Relaxed surfaces of YCuO2 (R-3m)

Miller indices refer to the conventional cell with roughly a = 3.5 Å, c = 17.0 Å. A slab's termination, or an adsorbate's site, needn't be the most stable one. Unless it was free, the lattice is the bulk crystal's, which may come from another functional.

A (01-18) slab (10 Cu, 20 O and 10 Y atoms), relaxed in r2SCAN:
40
Lattice="7.0654 0 0 0 9.9334 0 0 0 22.8011" pbc="T T F"
O 3.527 6.11 6.532
O 7.057 6.072 6.465
Y 1.734 7.36 6.897
Y 5.317 7.363 6.9
O 7.061 8.811 7.002
O 3.522 8.895 7.023
Cu 2.193 1.451 7.375
Cu 4.801 1.467 7.374
O 1.794 3.177 7.977
O 5.264 3.175 7.975
Y 7.055 4.645 8.11
Y 3.523 4.726 8.224
Cu 0.003 9.924 8.383
Cu 3.519 9.769 8.557
O 1.721 6.094 8.734
O 5.321 6.094 8.734
O 7.061 0.868 9.977
O 3.529 0.814 10.079
Y 1.761 2.279 10.149
Y 5.294 2.279 10.149
Cu 1.761 7.245 10.149
Cu 5.295 7.245 10.149
O 7.059 3.743 10.218
O 3.527 3.689 10.323
O 1.8 8.396 11.564
O 5.268 8.395 11.563
Cu 0.004 4.721 11.741
Cu 3.52 4.566 11.916
Y 0 9.765 12.075
Y 3.534 9.846 12.188
O 1.73 1.38 12.321
O 5.324 1.382 12.323
Cu 1.331 3.106 12.923
Cu 5.788 3.089 12.925
O 0.001 5.596 13.274
O 3.527 5.679 13.297
Y 1.788 7.131 13.401
Y 5.272 7.127 13.398
O 3.531 8.419 13.832
O 7.061 8.38 13.767

A (01-18) slab with H added as an adsorbate (10 Cu, 1 H, 20 O and 10 Y atoms, net moment 1 μB), relaxed in r2SCAN with the first 14 atoms held:
41
Lattice="7.0654 0 0 0 9.9334 0 0 0 22.8011" pbc="T T F"
O 3.527 6.11 6.532
O 7.057 6.072 6.465
Y 1.734 7.36 6.897
Y 5.317 7.363 6.9
O 7.061 8.811 7.002
O 3.522 8.895 7.023
Cu 2.193 1.451 7.375
Cu 4.801 1.467 7.374
O 1.794 3.177 7.977
O 5.264 3.175 7.975
Y 7.055 4.645 8.11
Y 3.523 4.726 8.224
Cu 0.003 9.924 8.383
Cu 3.519 9.769 8.557
O 1.72 6.076 8.722
O 5.322 6.08 8.725
O 3.526 0.859 10.034
O 7.063 0.909 9.955
Cu 1.744 7.195 10.15
Y 1.756 2.331 10.179
Y 5.301 2.326 10.175
Cu 5.312 7.195 10.157
O 7.059 3.758 10.264
O 3.529 3.754 10.352
O 1.747 8.347 11.553
O 5.315 8.346 11.562
Cu 3.541 4.625 11.924
Cu 7.062 4.635 11.888
Y 7.063 9.806 12.005
Y 3.529 9.781 12.08
O 5.258 1.279 12.247
O 1.795 1.274 12.251
Cu 1.162 2.793 13.126
Cu 5.907 2.794 13.119
O 7.054 5.836 13.229
Y 1.692 7.233 13.436
O 3.539 5.548 13.543
Y 5.365 7.245 13.452
O 3.523 8.389 13.792
O 0 8.53 13.825
H 3.529 4.827 14.184

A (01-18) slab with H added as an adsorbate (10 Cu, 1 H, 20 O and 10 Y atoms, net moment 1 μB), relaxed in r2SCAN with the first 14 atoms held:
41
Lattice="7.0654 0 0 0 9.9334 0 0 0 22.8011" pbc="T T F"
O 3.527 6.11 6.532
O 7.057 6.072 6.465
Y 1.734 7.36 6.897
Y 5.317 7.363 6.9
O 7.061 8.811 7.002
O 3.522 8.895 7.023
Cu 2.193 1.451 7.375
Cu 4.801 1.467 7.374
O 1.794 3.177 7.977
O 5.264 3.175 7.975
Y 7.055 4.645 8.11
Y 3.523 4.726 8.224
Cu 0.003 9.924 8.383
Cu 3.519 9.769 8.557
O 1.721 6.08 8.726
O 5.322 6.078 8.724
O 7.05 0.912 9.945
O 3.547 0.859 10.041
Y 1.757 2.311 10.156
Y 5.297 2.344 10.2
Cu 1.783 7.174 10.174
Cu 5.287 7.19 10.155
O 0.002 3.782 10.272
O 3.509 3.734 10.353
O 1.831 8.341 11.568
O 5.252 8.34 11.555
Cu 0.088 4.627 11.889
Cu 3.383 4.685 11.902
Y 0.013 9.722 11.968
Y 3.554 9.847 12.107
O 1.777 1.27 12.236
O 5.325 1.287 12.264
Cu 6.276 2.628 13.115
Cu 1.54 2.936 13.077
O 3.494 5.786 13.303
Y 5.219 7.23 13.45
O 7.055 5.651 13.508
Y 1.83 7.255 13.477
O 7.047 8.43 13.74
O 3.539 8.524 13.88
H 0.029 4.862 14.081

A (01-18) slab with H added as an adsorbate (10 Cu, 1 H, 20 O and 10 Y atoms, net moment 1 μB), relaxed in r2SCAN with the first 14 atoms held:
41
Lattice="7.0654 0 0 0 9.9334 0 0 0 22.8011" pbc="T T F"
O 3.527 6.11 6.532
O 7.057 6.072 6.465
Y 1.734 7.36 6.897
Y 5.317 7.363 6.9
O 7.061 8.811 7.002
O 3.522 8.895 7.023
Cu 2.193 1.451 7.375
Cu 4.801 1.467 7.374
O 1.794 3.177 7.977
O 5.264 3.175 7.975
Y 7.055 4.645 8.11
Y 3.523 4.726 8.224
Cu 0.003 9.924 8.383
Cu 3.519 9.769 8.557
O 1.72 6.083 8.724
O 5.322 6.083 8.725
O 7.055 0.914 9.946
O 3.54 0.845 10.049
Y 1.763 2.336 10.175
Y 5.29 2.353 10.198
Cu 1.739 7.187 10.168
Cu 5.327 7.195 10.159
O 3.517 3.731 10.335
O 7.061 3.765 10.269
O 1.752 8.322 11.599
O 5.326 8.323 11.593
Cu 3.429 4.637 11.903
Cu 0.045 4.678 11.883
Y 0.009 9.776 11.885
Y 3.544 9.803 12.128
O 1.776 1.249 12.239
O 5.311 1.264 12.258
Cu 6.122 2.729 13.097
Cu 1.381 2.902 13.075
O 7.056 5.942 13.186
O 3.506 5.726 13.321
Y 1.831 7.107 13.429
Y 5.208 7.087 13.408
O 3.533 8.465 13.861
O 7.05 8.604 13.998
H 7.031 9.232 14.726

A (01-18) slab with H added as an adsorbate (10 Cu, 1 H, 20 O and 10 Y atoms, net moment 1 μB), relaxed in r2SCAN with the first 14 atoms held:
41
Lattice="7.0654 0 0 0 9.9334 0 0 0 22.8011" pbc="T T F"
O 3.527 6.11 6.532
O 7.057 6.072 6.465
Y 1.734 7.36 6.897
Y 5.317 7.363 6.9
O 7.061 8.811 7.002
O 3.522 8.895 7.023
Cu 2.193 1.451 7.375
Cu 4.801 1.467 7.374
O 1.794 3.177 7.977
O 5.264 3.175 7.975
Y 7.055 4.645 8.11
Y 3.523 4.726 8.224
Cu 0.003 9.924 8.383
Cu 3.519 9.769 8.557
O 1.721 6.082 8.722
O 5.321 6.083 8.723
O 3.53 0.877 10.021
O 7.061 0.894 9.97
Y 1.748 2.346 10.19
Y 5.306 2.348 10.191
Cu 1.796 7.184 10.163
Cu 5.263 7.185 10.165
O 7.059 3.761 10.254
O 3.525 3.742 10.353
O 1.81 8.319 11.595
O 5.258 8.321 11.595
Cu 0.003 4.601 11.89
Cu 3.519 4.767 11.86
Y 3.535 9.798 11.97
Y 0 9.77 12.05
O 1.81 1.244 12.252
O 5.25 1.254 12.255
Cu 5.932 2.75 13.144
Cu 1.187 2.761 13.146
O 7.06 5.781 13.255
O 3.528 5.888 13.266
Y 1.695 7.101 13.416
Y 5.363 7.102 13.417
O 7.062 8.482 13.821
O 3.528 8.587 14.049
H 3.53 9.187 14.8
